Relaxed structures: F-43m ZnS(111)B on P-3m1 Sm2O2S(0001)

4 cells of ZnS(111)B on 4 of Sm2O2S(0001), with [1-10] along [11-20]; the film is strained by +2.5% and +2.5% in the plane and −1.5% along its normal. The learned potential PET-MAD placed the film on the substrate, for up to three pairs of terminations. DFT then relaxed up to 6 Å on each side of the interface, with the rest of the substrate held and the rest of the film rigid, and the same atoms of each slab alone.

The interface (24 O, 44 S, 24 Sm and 32 Zn atoms), relaxed in r2SCAN+rVV10:
124
Lattice="7.7838 0 0 -3.8919 6.741 0 0 0 56" pbc="T T F"
O -0.001 2.246 6.941
O 3.891 2.246 6.941
O -1.946 5.616 6.941
O 1.945 5.616 6.941
Sm 1.945 1.122 7.497
Sm 5.837 1.122 7.497
Sm -0.001 4.492 7.497
Sm 3.891 4.492 7.497
S 3.889 0.001 9.346
S 7.781 0.001 9.346
S 1.944 3.371 9.346
S 5.835 3.371 9.346
Sm -0.004 2.245 11.193
Sm 3.888 2.245 11.193
Sm -1.95 5.616 11.193
Sm 1.942 5.616 11.193
O 1.946 1.123 11.728
O 5.838 1.123 11.728
O 0 4.494 11.728
O 3.892 4.494 11.728
O 0 2.247 13.464
O 3.892 2.247 13.464
O -1.946 5.617 13.464
O 1.946 5.617 13.464
Sm 1.946 1.123 14.066
Sm 5.838 1.123 14.066
Sm 0 4.494 14.066
Sm 3.892 4.494 14.066
S 0 0 15.956
S 3.892 0 15.956
S -1.946 3.37 15.956
S 1.946 3.37 15.956
Sm 0 2.247 17.846
Sm 3.892 2.247 17.846
Sm -1.946 5.617 17.846
Sm 1.946 5.617 17.846
O 1.946 1.123 18.448
O 5.838 1.123 18.448
O 0 4.494 18.448
O 3.892 4.494 18.448
O 0 2.247 20.184
O 3.892 2.247 20.184
O -1.946 5.617 20.184
O 1.946 5.617 20.184
Sm 1.94 1.127 20.777
Sm 5.844 1.127 20.777
Sm 0 4.487 20.777
Sm 3.892 4.494 20.787
S 3.891 0 22.64
S 1.947 3.371 22.664
S 5.836 3.371 22.664
S 3.892 6.739 22.664
Sm 3.891 2.172 24.52
Sm -1.882 5.654 24.521
Sm 1.881 5.654 24.52
Sm -0.001 2.247 24.609
O 1.969 1.11 25.072
O 5.814 1.11 25.072
O -0.001 4.521 25.072
O 3.891 4.493 25.099
Zn 3.89 4.493 26.957
S -0.002 2.245 27.658
S 3.89 2.282 27.752
S -1.98 5.598 27.752
S 1.976 5.598 27.752
Zn -0.002 6.739 28.432
Zn -0.002 0.132 28.545
Zn -1.832 3.302 28.545
Zn 1.827 3.302 28.545
S -0.003 6.739 30.773
S -0.003 0.003 30.855
S 1.938 3.366 30.855
S 5.84 3.366 30.855
Zn 1.95 1.118 31.55
Zn 5.829 1.118 31.55
Zn -0.003 4.499 31.55
Zn 3.889 4.492 31.542
S 1.943 1.121 33.879
S 5.835 1.121 33.879
S -0.003 4.492 33.879
S 3.889 4.492 33.879
Zn -0.003 2.244 34.602
Zn 3.889 2.244 34.602
Zn -1.949 5.615 34.602
Zn 1.943 5.615 34.602
S -0.003 2.245 36.934
S 3.889 2.245 36.934
S -1.949 5.615 36.934
S 1.943 5.615 36.934
Zn 1.943 3.368 37.657
Zn 5.835 3.368 37.657
Zn -0.003 6.738 37.657
Zn 3.889 6.738 37.657
S 1.943 3.368 39.989
S 5.835 3.368 39.989
S -0.003 6.739 39.989
S 3.889 6.739 39.989
Zn 1.943 1.121 40.712
Zn 5.835 1.121 40.712
Zn -0.003 4.491 40.712
Zn 3.889 4.491 40.712
S 1.943 1.121 43.044
S 5.835 1.121 43.044
S -0.003 4.492 43.044
S 3.889 4.492 43.044
Zn -0.003 2.244 43.767
Zn 3.889 2.244 43.767
Zn -1.949 5.615 43.767
Zn 1.943 5.615 43.767
S 3.887 2.246 46.099
S -0.005 2.25 46.093
S -1.949 5.616 46.093
S 1.939 5.615 46.093
Zn 7.779 0.001 46.773
Zn -1.939 3.377 46.865
Zn 1.931 3.377 46.866
Zn -0.005 6.726 46.866
S 7.775 0.002 49.156
S -1.86 3.428 49.189
S 1.844 3.428 49.19
S -0.009 6.636 49.19
Zn 2.051 1.193 49.275
Zn 5.713 1.192 49.275
Zn 3.883 4.365 49.278

The strained slab of F-43m ZnS(111)B alone (32 S and 32 Zn atoms), relaxed in r2SCAN+rVV10:
64
Lattice="7.7838 0 0 -3.8919 6.741 0 0 0 35.84" pbc="T T F"
Zn 3.886 4.49 6.78
S -0.005 2.243 7.422
S 3.887 2.328 7.508
S -2.025 5.571 7.507
S 2.014 5.571 7.508
Zn -0.006 6.737 8.108
Zn -0.006 0.167 8.359
Zn -1.804 3.281 8.358
Zn 1.793 3.281 8.359
S -0.006 6.736 10.481
S 1.937 3.363 10.661
S 5.836 3.363 10.661
S 3.886 6.739 10.661
Zn 1.956 1.109 11.333
Zn 5.817 1.109 11.333
Zn -0.006 4.507 11.333
Zn 3.887 4.488 11.334
S 1.94 1.115 13.665
S 5.832 1.115 13.665
S -0.006 4.485 13.665
S 3.886 4.485 13.665
Zn -0.006 2.238 14.388
Zn 3.886 2.238 14.388
Zn -1.952 5.608 14.388
Zn 1.94 5.608 14.388
S -0.006 2.239 16.72
S 3.886 2.239 16.72
S -1.952 5.609 16.72
S 1.94 5.609 16.72
Zn 1.94 3.361 17.443
Zn 5.832 3.361 17.443
Zn -0.006 6.732 17.443
Zn 3.886 6.732 17.443
S 1.94 3.362 19.775
S 5.832 3.362 19.775
S -0.006 6.732 19.775
S 3.886 6.732 19.775
Zn 1.94 1.114 20.498
Zn 5.832 1.114 20.498
Zn -0.006 4.485 20.498
Zn 3.886 4.485 20.498
S 1.94 1.115 22.83
S 5.832 1.115 22.83
S -0.006 4.485 22.83
S 3.886 4.485 22.83
Zn -0.006 2.238 23.553
Zn 3.886 2.238 23.553
Zn -1.952 5.608 23.553
Zn 1.94 5.608 23.553
S -0.008 2.244 25.879
S 3.884 2.24 25.884
S -1.952 5.609 25.879
S 1.936 5.609 25.879
Zn 3.884 6.735 26.559
Zn -1.942 3.371 26.651
Zn 1.928 3.37 26.651
Zn -0.008 6.72 26.652
S 3.88 6.737 28.942
S -1.863 3.422 28.975
S 1.841 3.422 28.976
S -0.012 6.629 28.976
Zn 2.048 1.187 29.06
Zn 5.71 1.186 29.061
Zn 3.88 4.358 29.064

The interface (24 O, 44 S, 24 Sm and 32 Zn atoms), relaxed in r2SCAN+rVV10:
124
Lattice="7.7838 0 0 -3.8919 6.741 0 0 0 57.6" pbc="T T F"
O -0.001 2.246 6.73
O 3.891 2.246 6.73
O -1.946 5.616 6.73
O 1.945 5.616 6.73
Sm 1.945 1.122 7.285
Sm 5.837 1.122 7.285
Sm -0.001 4.492 7.285
Sm 3.891 4.492 7.285
S 3.889 0.001 9.135
S 7.781 0.001 9.135
S 1.944 3.371 9.135
S 5.835 3.371 9.135
Sm -0.004 2.245 10.981
Sm 3.888 2.245 10.981
Sm -1.95 5.616 10.981
Sm 1.942 5.616 10.981
O 1.946 1.123 11.517
O 5.838 1.123 11.517
O 0 4.494 11.517
O 3.892 4.494 11.517
O 0 2.247 13.252
O 3.892 2.247 13.252
O -1.946 5.617 13.252
O 1.946 5.617 13.252
Sm 1.946 1.123 13.855
Sm 5.838 1.123 13.855
Sm 0 4.494 13.855
Sm 3.892 4.494 13.855
S 0 0 15.744
S 3.892 0 15.744
S -1.946 3.37 15.744
S 1.946 3.37 15.744
Sm 0 2.247 17.634
Sm 3.892 2.247 17.634
Sm -1.946 5.617 17.634
Sm 1.946 5.617 17.634
O 1.946 1.123 18.237
O 5.838 1.123 18.237
O 0 4.494 18.237
O 3.892 4.494 18.237
O 0 2.247 19.972
O 3.892 2.247 19.972
O -1.946 5.617 19.972
O 1.946 5.617 19.972
Sm 1.945 1.123 20.57
Sm 5.84 1.125 20.574
Sm -0.001 4.494 20.57
Sm 3.894 4.495 20.572
S 0.03 0.007 22.444
S -1.925 3.393 22.444
S 1.924 3.357 22.453
S -0.035 6.721 22.503
Sm -0.017 2.237 24.291
Sm 3.929 2.27 24.346
Sm 1.985 5.639 24.345
Sm -1.993 5.591 24.409
O 3.89 4.493 24.736
O 5.889 1.153 24.803
O 1.853 1.188 25.166
O 0.01 4.382 25.164
Zn 2.216 1.02 27.222
S 4.051 2.356 27.178
Zn 0.044 4.785 27.217
S -2.068 5.549 27.224
S 2.12 5.703 27.179
Zn 5.446 0.898 28.132
Zn 3.856 4.474 28.074
S 1.903 1.149 29.89
S -0.001 4.449 29.891
S 5.832 1.122 30.296
S 3.867 4.482 30.314
Zn 0.078 0.028 30.823
Zn 1.852 3.319 30.809
Zn -1.884 3.428 30.823
Zn -0.124 6.671 30.789
S 1.921 3.358 33.146
S 5.813 3.358 33.146
S -0.025 6.729 33.146
S 3.867 6.729 33.146
Zn -0.024 2.234 33.869
Zn 3.868 2.234 33.869
Zn -1.97 5.605 33.869
Zn 1.922 5.605 33.869
S -0.025 2.235 36.201
S 3.867 2.235 36.201
S -1.971 5.605 36.201
S 1.921 5.605 36.201
Zn 1.922 1.111 36.924
Zn 5.814 1.111 36.924
Zn -0.024 4.481 36.924
Zn 3.868 4.481 36.924
S 1.921 1.111 39.256
S 5.813 1.111 39.256
S -0.025 4.482 39.256
S 3.867 4.482 39.256
Zn 1.922 3.358 39.979
Zn 5.814 3.358 39.979
Zn -0.024 6.728 39.979
Zn 3.868 6.728 39.979
S 1.921 3.358 42.311
S 5.813 3.358 42.311
S -0.025 6.729 42.311
S 3.867 6.729 42.311
Zn -0.024 2.234 43.034
Zn 3.868 2.234 43.034
Zn -1.97 5.605 43.034
Zn 1.922 5.605 43.034
S 3.86 2.236 45.334
S -0.028 2.295 45.375
S -1.919 5.568 45.374
S 1.872 5.582 45.372
Zn 1.903 1.099 45.982
Zn 5.821 1.109 45.98
Zn 3.866 4.497 45.981
Zn -0.02 4.482 46.428
S 1.883 1.087 48.299
S 5.831 1.096 48.296
S 3.863 4.521 48.297
Zn 3.854 6.731 48.473
S -0.019 4.481 48.848
Zn 3.858 0.271 49.321
Zn 2.152 3.225 49.289
Zn 5.537 3.203 49.325
S 3.841 2.237 50.723

The strained slab of F-43m ZnS(111)B alone (32 S and 32 Zn atoms), relaxed in r2SCAN+rVV10:
64
Lattice="7.7838 0 0 -3.8919 6.741 0 0 0 38.4" pbc="T T F"
S 3.894 2.294 7.3
S -1.977 5.605 7.3
S 1.982 5.606 7.3
Zn 3.894 4.502 8.138
Zn 2.381 0.881 8.191
Zn 5.408 0.882 8.191
Zn 0.002 4.999 8.192
S 1.933 1.136 10.454
S 5.859 1.136 10.454
S 0.004 4.477 10.453
S 3.896 4.497 10.486
Zn 3.896 0.002 11.204
Zn 1.97 3.385 11.181
Zn 5.822 3.385 11.181
Zn 3.896 6.721 11.181
S -1.938 3.367 13.517
S 1.954 3.367 13.517
S -3.884 6.737 13.517
S 0.008 6.737 13.517
Zn 0.009 2.243 14.24
Zn 3.901 2.243 14.24
Zn -1.937 5.613 14.24
Zn 1.955 5.613 14.24
S 0.008 2.243 16.572
S 3.9 2.243 16.572
S -1.938 5.614 16.572
S 1.954 5.614 16.572
Zn 1.955 1.119 17.295
Zn 5.846 1.119 17.295
Zn 0.009 4.49 17.295
Zn 3.901 4.49 17.295
S 1.954 1.12 19.627
S 5.846 1.12 19.627
S 0.008 4.49 19.627
S 3.9 4.49 19.627
Zn -1.937 3.366 20.35
Zn 1.955 3.366 20.35
Zn -3.883 6.737 20.35
Zn 0.009 6.737 20.35
S -1.938 3.367 22.682
S 1.954 3.367 22.682
S -3.884 6.737 22.682
S 0.008 6.737 22.682
Zn 0.009 2.243 23.405
Zn 3.901 2.243 23.405
Zn -1.937 5.613 23.405
Zn 1.955 5.613 23.405
S 3.893 2.244 25.706
S 0.005 2.303 25.746
S -1.886 5.577 25.746
S 1.904 5.59 25.743
Zn 1.936 1.108 26.353
Zn 5.853 1.117 26.351
Zn 3.898 4.505 26.352
Zn 0.012 4.49 26.799
S 1.915 1.095 28.67
S 5.864 1.105 28.667
S 3.896 4.53 28.668
Zn 3.887 6.739 28.844
S 0.014 4.489 29.219
Zn 3.891 0.28 29.692
Zn 2.185 3.233 29.66
Zn 5.569 3.212 29.696
S 3.874 2.245 31.094
